Relaxed structures: Fm-3m AcH2(111) on P63mc CdSe(10-10)

2 cells of AcH2(111) on 1 of CdSe(10-10), with [10-1] along [1-210]; the film is strained by +3.7% and −2.5% in the plane and +0.0% along its normal. The learned potential PET-MAD placed the film on the substrate, for up to three pairs of terminations. DFT then relaxed up to 6 Å on each side of the interface, with the rest of the substrate held and the rest of the film rigid, and the same atoms of each slab alone.

The strained slab of Fm-3m AcH2(111) alone (8 Ac and 16 H atoms), relaxed in r2SCAN+rVV10:
24
Lattice="4.3285 0 0 0 7.0487 0 0 0 25.6" pbc="T T F"
H 2.154 1.319 6.875
H 4.318 4.843 6.875
Ac 4.319 2.451 7.789
Ac 2.154 5.976 7.789
H 4.319 0.056 8.53
H 2.155 3.58 8.53
H 4.319 2.429 10.224
H 2.155 5.953 10.224
Ac 4.32 0.033 11.095
Ac 2.156 3.558 11.095
H 2.155 1.145 11.951
H 4.319 4.669 11.951
H 4.325 0.027 13.656
H 2.161 3.551 13.656
Ac 2.159 1.152 14.455
Ac 4.323 4.676 14.455
H 4.326 2.289 15.335
H 2.162 5.813 15.335
H 2.15 1.142 17.01
H 4.314 4.666 17.01
Ac 4.317 2.276 17.825
Ac 2.153 5.8 17.825
H 2.152 3.431 18.578
H 4.316 6.955 18.578
